Relaxed surfaces of MnMo4Ta5 (C2/m)

Miller indices refer to the conventional cell with roughly a = 13.5 Å, b = 4.5 Å, c = 5.5 Å, beta = 105.8°. A slab's termination, or an adsorbate's site, needn't be the most stable one. Unless it was free, the lattice is the bulk crystal's, which may come from another functional.

A (510) slab (8 Mn, 32 Mo and 40 Ta atoms), relaxed in r2SCAN:
80
Lattice="11.1207 0 0 -1.847 13.0446 0 0 0 21.7268" pbc="T T F"
Mo 3.645 1.278 7.514
Mo 9.205 1.278 7.514
Mo -0.012 3.91 7.509
Mo 5.548 3.91 7.509
Mo 1.859 6.485 7.506
Mo 7.42 6.485 7.506
Mo 3.743 9.149 7.508
Mo 9.303 9.149 7.508
Mn -0.006 11.733 7.495
Mn 5.554 11.733 7.495
Ta 0.893 1.403 7.637
Ta 6.453 1.403 7.637
Ta 2.746 3.88 7.61
Ta 8.306 3.88 7.61
Ta 4.631 6.506 7.574
Ta 10.191 6.506 7.574
Ta 0.991 9.045 7.581
Ta 6.552 9.045 7.581
Ta 2.77 11.724 7.594
Ta 8.331 11.724 7.594
Mo 0.01 0.001 9.71
Ta 2.777 0.049 9.726
Mo 5.57 0.001 9.71
Ta 8.338 0.049 9.726
Mn 1.826 2.618 9.722
Ta 4.601 2.612 9.723
Mn 7.386 2.618 9.722
Ta 10.162 2.612 9.723
Ta 0.93 5.178 9.75
Mo 3.689 5.194 9.749
Ta 6.49 5.178 9.75
Mo 9.249 5.194 9.749
Ta -0.939 10.397 9.738
Mo 1.841 10.427 9.722
Ta 4.622 10.397 9.738
Mo 7.401 10.427 9.722
Mo 0.012 7.784 9.752
Ta 2.781 7.784 9.759
Mo 5.572 7.784 9.752
Ta 8.342 7.784 9.759
Ta 0.913 1.321 11.967
Mo 3.682 1.321 11.975
Ta 6.473 1.321 11.967
Mo 9.243 1.321 11.975
Mo 0.005 3.91 11.978
Ta 2.764 3.927 11.977
Mo 5.565 3.91 11.978
Ta 8.325 3.927 11.977
Ta -0.907 6.493 12.004
Mn 1.868 6.486 12.005
Ta 4.653 6.493 12.004
Mn 7.428 6.486 12.005
Ta 0.917 9.056 12.001
Mo 3.684 9.104 12.017
Ta 6.477 9.056 12.001
Mo 9.245 9.104 12.017
Mo 0.006 11.722 12.005
Mo 5.566 11.722 12.005
Ta 2.786 11.752 11.988
Ta 8.346 11.752 11.988
Ta 2.703 0.059 14.146
Ta 8.263 0.059 14.146
Ta 0.948 5.225 14.117
Ta 6.509 5.225 14.117
Ta 2.801 7.702 14.09
Ta 8.362 7.702 14.09
Ta -0.923 10.426 14.133
Ta 4.637 10.426 14.133
Mo 1.835 2.62 14.221
Ta 4.624 2.599 14.153
Mo 7.395 2.62 14.221
Ta 10.184 2.599 14.153
Mo 3.706 5.195 14.218
Mo 9.267 5.195 14.218
Mo 0.049 7.826 14.212
Mo 5.61 7.826 14.212
Mn 1.853 10.416 14.232
Mn 7.413 10.416 14.232
Mo 3.665 13.001 14.219
Mo 9.225 13.001 14.219

A (510) slab with H2O added as an adsorbate (2 H, 8 Mn, 32 Mo, 1 O and 40 Ta atoms, net moment 0.1 μB), relaxed in r2SCAN with the first 40 atoms held:
83
Lattice="11.1207 0 0 -1.847 13.0446 0 0 0 21.7268" pbc="T T F"
Mn -0.006 11.733 6.245
Mn 5.554 11.733 6.245
Mo 3.645 1.278 6.264
Mo 9.205 1.278 6.264
Mo -0.012 3.91 6.259
Mo 5.548 3.91 6.259
Mo 1.859 6.485 6.256
Ta 4.631 6.506 6.324
Mo 7.42 6.485 6.256
Ta 10.191 6.506 6.324
Ta 0.991 9.045 6.331
Ta 6.552 9.045 6.331
Mo 3.743 9.149 6.258
Mo 9.303 9.149 6.258
Ta 2.77 11.724 6.344
Ta 8.331 11.724 6.344
Ta 0.893 1.403 6.387
Ta 6.453 1.403 6.387
Ta 2.746 3.88 6.36
Ta 8.306 3.88 6.36
Mo 0.01 0.001 8.46
Ta 2.777 0.049 8.476
Mo 5.57 0.001 8.46
Ta 8.338 0.049 8.476
Mn 1.826 2.618 8.472
Ta 4.601 2.612 8.473
Mn 7.386 2.618 8.472
Ta 10.162 2.612 8.473
Ta 0.93 5.178 8.5
Mo 3.689 5.194 8.499
Ta 6.49 5.178 8.5
Mo 9.249 5.194 8.499
Mo 0.012 7.784 8.502
Ta 2.781 7.784 8.509
Mo 5.572 7.784 8.502
Ta 8.342 7.784 8.509
Ta -0.939 10.397 8.488
Mo 1.841 10.427 8.472
Ta 4.622 10.397 8.488
Mo 7.401 10.427 8.472
Ta 0.915 1.319 10.716
Mo 3.686 1.323 10.723
Ta 6.476 1.32 10.717
Mo 9.245 1.318 10.727
Mo 0.003 3.91 10.728
Ta 2.764 3.927 10.728
Mo 5.565 3.911 10.729
Ta 8.324 3.929 10.728
Ta 6.477 9.055 10.746
Ta 8.36 11.743 10.75
Ta 2.785 11.753 10.732
Ta -0.909 6.494 10.753
Mn 1.868 6.486 10.756
Ta 4.651 6.494 10.755
Mn 7.425 6.484 10.753
Ta 0.904 9.068 10.758
Mo 3.679 9.104 10.766
Mo 9.243 9.107 10.772
Mo 0.007 11.72 10.76
Mo 5.57 11.72 10.754
Ta 2.794 7.705 12.845
Ta 8.359 7.707 12.837
Ta 2.715 0.051 12.884
Ta 8.265 0.056 12.897
Ta 4.627 2.6 12.904
Ta 10.183 2.597 12.904
Ta 0.949 5.223 12.871
Ta 6.507 5.225 12.872
Ta 4.634 10.422 12.886
Mo 1.835 2.622 12.97
Mo 7.393 2.624 12.972
Mo 3.709 5.194 12.965
Mo 9.268 5.193 12.969
Mo 0.047 7.809 12.954
Mo 5.603 7.826 12.961
Ta -0.927 10.418 13.018
Mn 1.856 10.426 12.952
Mn 7.403 10.4 12.96
Mo 3.671 13.001 12.967
Mo 9.225 13.009 12.968
O -0.894 10.419 15.314
H 0.015 10.499 15.634
H -1.249 9.584 15.654

A (510) slab with NH3 added as an adsorbate (3 H, 8 Mn, 32 Mo, 1 N and 40 Ta atoms, net moment 0.1 μB), relaxed in r2SCAN with the first 40 atoms held:
84
Lattice="11.1207 0 0 -1.847 13.0446 0 0 0 21.7268" pbc="T T F"
Mn -0.006 11.733 6.245
Mn 5.554 11.733 6.245
Mo 3.645 1.278 6.264
Mo 9.205 1.278 6.264
Mo -0.012 3.91 6.259
Mo 5.548 3.91 6.259
Mo 1.859 6.485 6.256
Ta 4.631 6.506 6.324
Mo 7.42 6.485 6.256
Ta 10.191 6.506 6.324
Ta 0.991 9.045 6.331
Ta 6.552 9.045 6.331
Mo 3.743 9.149 6.258
Mo 9.303 9.149 6.258
Ta 2.77 11.724 6.344
Ta 8.331 11.724 6.344
Ta 0.893 1.403 6.387
Ta 6.453 1.403 6.387
Ta 2.746 3.88 6.36
Ta 8.306 3.88 6.36
Mo 0.01 0.001 8.46
Ta 2.777 0.049 8.476
Mo 5.57 0.001 8.46
Ta 8.338 0.049 8.476
Mn 1.826 2.618 8.472
Ta 4.601 2.612 8.473
Mn 7.386 2.618 8.472
Ta 10.162 2.612 8.473
Ta 0.93 5.178 8.5
Mo 3.689 5.194 8.499
Ta 6.49 5.178 8.5
Mo 9.249 5.194 8.499
Mo 0.012 7.784 8.502
Ta 2.781 7.784 8.509
Mo 5.572 7.784 8.502
Ta 8.342 7.784 8.509
Ta -0.939 10.397 8.488
Mo 1.841 10.427 8.472
Ta 4.622 10.397 8.488
Mo 7.401 10.427 8.472
Ta 0.915 1.319 10.714
Mo 3.686 1.323 10.724
Ta 6.477 1.319 10.718
Mo 9.245 1.318 10.726
Mo 0.004 3.91 10.728
Ta 2.764 3.927 10.729
Mo 5.565 3.911 10.729
Ta 8.324 3.929 10.728
Ta 6.477 9.056 10.744
Ta 8.364 11.74 10.749
Ta 2.784 11.752 10.732
Ta -0.908 6.495 10.752
Mn 1.868 6.487 10.756
Ta 4.65 6.494 10.755
Mn 7.425 6.484 10.753
Ta 0.901 9.069 10.76
Mo 3.678 9.105 10.766
Mo 9.242 9.107 10.771
Mo 0.009 11.72 10.758
Mo 5.571 11.72 10.754
Ta 2.794 7.704 12.844
Ta 8.358 7.712 12.833
Ta 2.708 0.047 12.884
Ta 8.272 0.056 12.899
Ta 4.625 2.598 12.904
Ta 10.182 2.599 12.905
Ta 0.948 5.221 12.873
Ta 6.506 5.225 12.871
Ta 4.636 10.423 12.885
Mo 1.832 2.62 12.973
Mo 7.394 2.623 12.972
Mo 3.708 5.191 12.966
Mo 9.268 5.194 12.968
Mo 0.049 7.806 12.956
Mo 5.6 7.827 12.96
Mn 1.853 10.425 12.953
Mn 7.406 10.404 12.955
Mo 3.67 13 12.965
Mo 9.229 13.01 12.962
Ta -0.931 10.418 13.062
N -0.918 10.377 15.388
H 9.412 10.91 15.739
H -0.999 9.434 15.756
H -0.07 10.791 15.762
